Relaxed structures: RbMgH3

In RbMgH3, a fraction x of the Mg atoms was replaced by Zn. Every composition used one cell of 10 atoms with 2 of these sites, and the atoms and the lattice relaxed.

RbZnH3 (Pm-3m), relaxed in PBEsol (VASP):
{"group": "Pm-3m", "cell": {"a": 3.894}, "sites": [["H", "3c", 0, 0.5, 0.5], ["Rb", "1a", 0, 0, 0], ["Zn", "1b", 0.5, 0.5, 0.5]]}
